Relaxed crystal structures

SiP2N4S (Pmmn), relaxed in r2SCAN+rVV10:
{"group": "Pmmn", "origin": 2, "cell": {"a": 5.455, "b": 5.741, "c": 7.928}, "sites": [["Si", "2a", 0.25, 0.25, 0.1192], ["P", "4e", 0.25, 0.5439, 0.8182], ["N", "4e", 0.25, 0.0108, 0.0057], ["N", "4f", 0.5331, 0.25, 0.2356], ["S", "2a", 0.25, 0.25, 0.649]]}

SiP2N4S (Pca21), relaxed in r2SCAN+rVV10:
{"group": "Pca2_1", "cell": {"a": 5.223, "b": 17.052, "c": 4.652}, "sites": [["P", "4a", 0.4139, 0.0479, 0.2842], ["N", "4a", 0.3723, 0.0169, 0.6329], ["N", "4a", 0.4859, 0.1313, 0.2208], ["Si", "4a", 0.414, 0.2267, 0.2882], ["N", "4a", 0.3862, 0.2467, 0.6487], ["N", "4a", 0.8629, 0.286, 0.6213], ["P", "4a", 0.9143, 0.3179, 0.28], ["S", "4a", 1.0089, 0.4225, 0.213]]}

SiP2N4S (P21), relaxed in r2SCAN+rVV10:
{"group": "P2_1", "cell": {"a": 17.053, "b": 4.641, "c": 5.195, "beta": 89.84}, "sites": [["P", "2a", 0.0447, 0.2815, 0.4122], ["N", "2a", 0.0193, 0.629, 0.3819], ["N", "2a", 0.1294, 0.2175, 0.4932], ["Si", "2a", 0.2206, 0.2833, 0.4139], ["N", "2a", 0.2484, 0.6445, 0.3715], ["N", "2a", 0.2851, 0.6252, 0.866], ["P", "2a", 0.3175, 0.2755, 0.9121], ["S", "2a", 0.4224, 0.2179, 0.0074], ["Si", "2a", 0.0475, 0.7882, 0.0854], ["N", "2a", 0.0202, 0.1441, 0.1299], ["N", "2a", 0.1385, 0.7123, 0.0106], ["P", "2a", 0.2236, 0.7826, 0.0826], ["N", "2a", 0.2482, 0.1287, 0.1152], ["N", "2a", 0.2859, 0.1244, 0.6318], ["P", "2a", 0.3177, 0.784, 0.5803], ["S", "2a", 0.4228, 0.7135, 0.4931]]}

SiP2N4S (Cc), relaxed in r2SCAN+rVV10:
{"group": "Cc", "cell": {"a": 15.359, "b": 5.371, "c": 4.769, "beta": 90.06}, "sites": [["P", "4a", 0, 0.1253, 0.32], ["N", "4a", 0.0077, 0.1292, 0.651], ["N", "4a", 0.9122, 0.2709, 0.219], ["S", "4a", 0.107, 0.3285, 0.1577], ["Si", "4a", 0.2226, 0.1642, 0.2807], ["N", "4a", 0.2481, 0.1292, 0.6363], ["N", "4a", 0.2922, 0.6107, 0.6131], ["P", "4a", 0.3199, 0.6672, 0.2712]]}

SiP2N4S (Pnma), relaxed in r2SCAN+rVV10:
{"group": "Pbnm", "cell": {"a": 7.736, "b": 8.065, "c": 5.476}, "sites": [["Si", "4a", 0, 0, 0], ["P", "4c", 0.1841, 0.328, 0.25], ["P", "4c", 0.1899, 0.3252, 0.75], ["N", "4c", 0.3767, 0.4164, 0.75], ["N", "4c", 0.3668, 0.4205, 0.25], ["S", "4c", 0.9399, 0.4517, 0.25], ["N", "8d", 0.151, 0.2189, 0.5005]]}

SiP2N4S (Pc), relaxed in r2SCAN+rVV10:
{"group": "Pc", "cell": {"a": 4.647, "b": 17.051, "c": 5.187, "beta": 90.08}, "sites": [["P", "2a", 0.2974, 0.0448, 0.4198], ["N", "2a", 0.6367, 0.0208, 0.3868], ["N", "2a", 0.2185, 0.1295, 0.4901], ["Si", "2a", 0.2888, 0.2207, 0.413], ["N", "2a", 0.6502, 0.2479, 0.3709], ["N", "2a", 0.6308, 0.2849, 0.8658], ["P", "2a", 0.2815, 0.3177, 0.9122], ["S", "2a", 0.2244, 0.4226, 0.0079], ["Si", "2a", 0.7903, 0.0476, 0.0938], ["N", "2a", 0.1514, 0.0191, 0.1325], ["N", "2a", 0.7231, 0.1382, 0.0072], ["P", "2a", 0.7891, 0.2235, 0.0814], ["N", "2a", 0.1344, 0.2485, 0.1147], ["N", "2a", 0.1302, 0.2859, 0.6314], ["P", "2a", 0.7897, 0.3175, 0.5801], ["S", "2a", 0.7196, 0.4226, 0.4932]]}

SiP2N4S (P21), relaxed in r2SCAN+rVV10:
{"group": "P2_1", "cell": {"a": 17.394, "b": 4.717, "c": 5.069, "beta": 88.23}, "sites": [["P", "2a", 0.0415, 0.28, 0.421], ["N", "2a", 0.044, 0.6315, 0.4863], ["N", "2a", 0.0549, 0.2105, 0.1262], ["Si", "2a", 0.1309, 0.7814, 0.5976], ["N", "2a", 0.1024, 0.1407, 0.6318], ["P", "2a", 0.1284, 0.2732, 0.9353], ["N", "2a", 0.141, 0.619, 0.9002], ["Si", "2a", 0.2185, 0.783, 0.0631], ["N", "2a", 0.2038, 0.1259, 0.0084], ["N", "2a", 0.2152, 0.7417, 0.4066], ["P", "2a", 0.2969, 0.8644, 0.5659], ["N", "2a", 0.2945, 0.1941, 0.5648], ["P", "2a", 0.3511, 0.3938, 0.7311], ["N", "2a", 0.2959, 0.6816, 0.8531], ["S", "2a", 0.3928, 0.6754, 0.4185], ["S", "2a", 0.4276, 0.2289, -0.0544]]}

SiP2ON4 (P21), no spin, relaxed in r2SCAN+rVV10:
{"group": "P2_1", "cell": {"a": 14.282, "b": 4.652, "c": 5.129, "beta": 90.76}, "sites": [["P", "2a", 0.054, 0.2853, 0.4353], ["N", "2a", 0.0504, 0.6374, 0.4969], ["N", "2a", 0.0782, 0.2027, 0.1517], ["Si", "2a", 0.1589, 0.786, 0.6097], ["N", "2a", 0.1263, 0.1498, 0.659], ["P", "2a", 0.1589, 0.2917, 0.9566], ["N", "2a", 0.17, 0.639, 0.92], ["Si", "2a", 0.2706, 0.7856, 0.0977], ["N", "2a", 0.2582, 0.1528, 0.0346], ["N", "2a", 0.2527, 0.7239, 0.4232], ["P", "2a", 0.3679, 0.8036, 0.5879], ["N", "2a", 0.3619, 0.1379, 0.6269], ["P", "2a", 0.3741, 0.28, 0.9036], ["N", "2a", 0.352, 0.6348, 0.8826], ["O", "2a", 0.4313, 0.6652, 0.408], ["O", "2a", 0.4396, 0.1819, 0.1032]]}

SiP2ON4 (P21), no spin, relaxed in r2SCAN+rVV10:
{"group": "P2_1", "cell": {"a": 15.11, "b": 4.625, "c": 5.163, "beta": 89.78}, "sites": [["P", "2a", 0.0509, 0.2815, 0.4135], ["N", "2a", 0.0224, 0.6298, 0.3823], ["N", "2a", 0.1463, 0.2166, 0.4968], ["Si", "2a", 0.2488, 0.2857, 0.4123], ["N", "2a", 0.2789, 0.6488, 0.3713], ["N", "2a", 0.323, 0.6294, 0.867], ["P", "2a", 0.357, 0.2785, 0.9097], ["O", "2a", 0.4466, 0.225, -0.008], ["Si", "2a", 0.054, 0.788, 0.0835], ["N", "2a", 0.0237, 0.145, 0.1292], ["N", "2a", 0.1563, 0.7105, 0.0051], ["P", "2a", 0.2518, 0.7852, 0.081], ["N", "2a", 0.2785, 0.1327, 0.1109], ["N", "2a", 0.325, 0.1288, 0.6259], ["P", "2a", 0.3572, 0.7852, 0.5793], ["O", "2a", 0.4468, 0.7114, 0.5089]]}

SiP2N4S (P21/c), relaxed in r2SCAN+rVV10:
{"group": "P2_1/c", "cell": {"a": 5.196, "b": 4.641, "c": 34.135, "beta": 90.16}, "sites": [["P", "4e", 0.4122, 0.8062, 0.2277], ["N", "4e", 0.3819, 0.1538, 0.2404], ["N", "4e", 0.4932, 0.7423, 0.1854], ["Si", "4e", 0.414, 0.808, 0.1398], ["N", "4e", 0.3715, 0.1691, 0.1259], ["N", "4e", 0.8661, 0.1499, 0.1076], ["P", "4e", 0.9122, 0.8002, 0.0914], ["S", "4e", 0.0075, 0.745, 0.039], ["Si", "4e", 0.0855, 0.3129, 0.2263], ["N", "4e", 0.13, 0.6689, 0.2399], ["N", "4e", 0.0107, 0.2371, 0.1808], ["P", "4e", 0.0827, 0.3073, 0.1383], ["N", "4e", 0.1154, 0.6533, 0.126], ["N", "4e", 0.632, 0.6491, 0.1072], ["P", "4e", 0.5804, 0.3088, 0.0913], ["S", "4e", 0.4931, 0.2413, 0.0387]]}

SiP2N4S (P21), relaxed in r2SCAN+rVV10:
{"group": "P2_1", "cell": {"a": 34.106, "b": 4.64, "c": 5.195, "beta": 89.82}, "sites": [["P", "2a", 0.0223, 0.2817, 0.4127], ["N", "2a", 0.0099, 0.6299, 0.3818], ["N", "2a", 0.0645, 0.2157, 0.495], ["Si", "2a", 0.0238, 0.7891, 0.0846], ["N", "2a", 0.0101, 0.1449, 0.1302], ["N", "2a", 0.0694, 0.7162, 0.0075], ["P", "2a", 0.1116, 0.7815, 0.0901], ["N", "2a", 0.1241, 0.1294, 0.121], ["Si", "2a", 0.11, 0.2887, 0.418], ["N", "2a", 0.1238, 0.6446, 0.3726], ["P", "2a", 0.1562, 0.2815, 0.9151], ["N", "2a", 0.1437, 0.6293, 0.8846], ["N", "2a", 0.1986, 0.2168, 0.996], ["Si", "2a", 0.2442, 0.283, 0.9167], ["N", "2a", 0.258, 0.6442, 0.8741], ["N", "2a", 0.2764, 0.625, 0.3687], ["P", "2a", 0.2926, 0.2752, 0.4147], ["S", "2a", 0.3451, 0.2174, 0.5097], ["Si", "2a", 0.1577, 0.7884, 0.5879], ["N", "2a", 0.144, 0.1443, 0.6328], ["N", "2a", 0.2032, 0.7123, 0.5127], ["P", "2a", 0.2457, 0.7823, 0.5852], ["N", "2a", 0.258, 0.1284, 0.6179], ["N", "2a", 0.2768, 0.1242, 0.1344], ["P", "2a", 0.2927, 0.7837, 0.0828], ["S", "2a", 0.3453, 0.7134, 0.9954], ["S", "2a", 0.4225, 0.7156, 0.4958], ["S", "2a", 0.4225, 0.2153, 0.0074], ["P", "2a", 0.4752, 0.7763, 0.5829], ["P", "2a", 0.4752, 0.2762, 0.9181], ["N", "2a", 0.4913, 0.124, 0.6308], ["N", "2a", 0.4913, 0.624, 0.8695]]}

SiP2N4S (P-3), relaxed in r2SCAN+rVV10:
{"group": "P-3", "cell": {"a": 7.427, "c": 13.383}, "sites": [["Si", "6g", 0.179, 0.777, 0.0586], ["N", "6g", 0.3346, 0.0461, 0.0544], ["N", "2d", "1/3", "2/3", 0.0577], ["P", "6g", 0.8288, 0.2303, 0.1654], ["N", "6g", 0.675, 0.9767, 0.1638], ["N", "2d", "2/3", "1/3", 0.1639], ["P", "6g", 0.1814, 0.7802, 0.2812], ["N", "6g", 0.3409, 0.0149, 0.2506], ["N", "2d", "1/3", "2/3", 0.2642], ["S", "6g", 0.0247, 0.7101, 0.3997]]}

SiP2N4S (P3), relaxed in r2SCAN+rVV10:
{"group": "P3", "cell": {"a": 7.54, "c": 12.994}, "sites": [["S", "3d", 0.3313, 0.3142, 0.106], ["P", "3d", 0.261, 0.1595, 0.2284], ["N", "3d", 0.3598, 0.0226, 0.2552], ["N", "1a", 0, 0, 0.2488], ["P", "3d", 0.0762, 0.5081, 0.3344], ["N", "3d", 0.3265, 0.3222, 0.3472], ["N", "1b", "1/3", "2/3", 0.3151], ["Si", "3d", 0.172, 0.2553, 0.4561], ["N", "3d", 0.0631, 0.4123, 0.4548], ["N", "1a", 0, 0, 0.456], ["Si", "3d", 0.5097, 0.0765, 0.5554], ["N", "3d", 0.3117, 0.2968, 0.5669], ["N", "1c", "2/3", "1/3", 0.5316], ["P", "3d", 0.2588, 0.1691, 0.6799], ["N", "3d", 0.3706, 0.0275, 0.6691], ["N", "1a", 0, 0, 0.6818], ["P", "3d", 0.074, 0.5125, 0.7842], ["N", "3d", 0.3301, 0.3236, 0.7675], ["N", "1b", "1/3", "2/3", 0.7511], ["S", "3d", 0.0083, 0.3629, 0.9082]]}

SiP2ON4 (P-3), no spin, relaxed in r2SCAN+rVV10:
{"group": "P-3", "cell": {"a": 7.408, "c": 11.327}, "sites": [["Si", "6g", 0.1791, 0.7773, 0.0674], ["N", "6g", 0.3343, 0.0467, 0.066], ["N", "2d", "1/3", "2/3", 0.0673], ["P", "6g", 0.8289, 0.2295, 0.1981], ["N", "6g", 0.6709, 0.9754, 0.1917], ["N", "2d", "2/3", "1/3", 0.1968], ["P", "6g", 0.1772, 0.7759, 0.3277], ["N", "6g", 0.3338, 0.0141, 0.299], ["N", "2d", "1/3", "2/3", 0.3166], ["O", "6g", 0.0317, 0.7007, 0.425]]}

SiP2N4S (P21), relaxed in r2SCAN:
{"group": "P2_1", "cell": {"a": 17.281, "b": 4.652, "c": 5.217, "beta": 89.83}, "sites": [["P", "2a", 0.0439, 0.2796, 0.4112], ["N", "2a", 0.0184, 0.6261, 0.3811], ["N", "2a", 0.1279, 0.2187, 0.4888], ["Si", "2a", 0.2183, 0.2822, 0.4131], ["N", "2a", 0.2459, 0.6426, 0.3711], ["N", "2a", 0.2811, 0.6235, 0.8657], ["P", "2a", 0.3135, 0.2745, 0.9116], ["S", "2a", 0.4172, 0.2203, 0.005], ["Si", "2a", 0.0467, 0.7863, 0.0865], ["N", "2a", 0.0192, 0.1413, 0.1308], ["N", "2a", 0.1369, 0.7139, 0.0146], ["P", "2a", 0.2211, 0.7815, 0.0838], ["N", "2a", 0.2458, 0.1267, 0.1161], ["N", "2a", 0.2818, 0.1227, 0.6327], ["P", "2a", 0.3136, 0.7831, 0.5811], ["S", "2a", 0.4175, 0.7161, 0.4952]]}

SiP2N4S (P-1), relaxed in r2SCAN+rVV10:
{"group": "P-1", "cell": {"a": 4.879, "b": 5.253, "c": 17.248, "alpha": 90.48, "beta": 90, "gamma": 90.69}, "sites": [["Si", "2i", 0.0836, 0.3429, 0.0515], ["Si", "2i", 0.4118, 0.1498, 0.7819], ["P", "2i", 0.0812, 0.648, 0.7774], ["P", "2i", 0.0859, 0.6807, 0.3218], ["P", "2i", 0.4187, 0.839, 0.0473], ["P", "2i", 0.4186, 0.1763, 0.321], ["N", "2i", 0.001, 0.2724, 0.1403], ["N", "2i", 0.162, 0.3542, 0.7497], ["N", "2i", 0.1776, 0.6447, 0.0187], ["N", "2i", 0.1798, 0.3793, 0.2874], ["N", "2i", 0.3181, 0.8823, 0.2852], ["N", "2i", 0.3286, 0.8418, 0.7495], ["N", "2i", 0.3348, 0.1354, 0.0217], ["N", "2i", 0.4844, 0.2299, 0.8711], ["S", "2i", 0.0186, 0.2469, 0.5757], ["S", "2i", 0.4816, 0.7474, 0.5761]]}

Si3ON3Cl (P21/c), no spin, relaxed in r2SCAN+rVV10:
{"group": "P2_1/c", "cell": {"a": 16.866, "b": 5.149, "c": 5.479, "beta": 91.09}, "sites": [["Si", "4e", 0.0441, 0.0931, 0.3435], ["Si", "4e", 0.2228, 0.5936, 0.8522], ["Si", "4e", 0.3112, 0.0936, 0.6752], ["O", "4e", 0.1331, 0.5035, 0.7858], ["N", "4e", 0.0223, 0.1661, 0.6435], ["N", "4e", 0.2456, 0.668, 0.1534], ["N", "4e", 0.2877, 0.1694, 0.3746], ["Cl", "4e", 0.424, 0.5198, 0.2514]]}

Si3ON3Cl (Pca21), no spin, relaxed in r2SCAN+rVV10:
{"group": "Pca2_1", "cell": {"a": 5.473, "b": 16.726, "c": 4.848}, "sites": [["Si", "4a", 0.0967, 0.1952, 0], ["Si", "4a", 0.0971, 0.7258, 0.0001], ["Si", "4a", 0.0977, 0.5392, 0.001], ["O", "4a", 0.0313, 0.6325, 0.0559], ["N", "4a", 0.1252, 0.5181, 0.6552], ["N", "4a", 0.125, 0.7464, 0.6538], ["N", "4a", 0.1265, 0.2168, 0.6546], ["Cl", "4a", 0.0087, 0.0785, 0.0615]]}

SiP2N4S (P-1), relaxed in r2SCAN:
{"group": "P-1", "cell": {"a": 4.889, "b": 5.267, "c": 17.479, "alpha": 90.52, "beta": 90, "gamma": 90.73}, "sites": [["Si", "2i", 0.0838, 0.343, 0.0506], ["Si", "2i", 0.4112, 0.1495, 0.7845], ["P", "2i", 0.0816, 0.6476, 0.7802], ["P", "2i", 0.0867, 0.6803, 0.3176], ["P", "2i", 0.4184, 0.8394, 0.0467], ["P", "2i", 0.418, 0.1761, 0.3168], ["N", "2i", -0.0002, 0.275, 0.1384], ["N", "2i", 0.1621, 0.3543, 0.7527], ["N", "2i", 0.1779, 0.6445, 0.0185], ["N", "2i", 0.18, 0.3794, 0.2835], ["N", "2i", 0.3183, 0.8823, 0.2815], ["N", "2i", 0.3282, 0.8418, 0.7525], ["N", "2i", 0.3345, 0.1351, 0.0213], ["N", "2i", 0.485, 0.2271, 0.8727], ["S", "2i", 0.0159, 0.2495, 0.581], ["S", "2i", 0.4844, 0.7495, 0.5815]]}
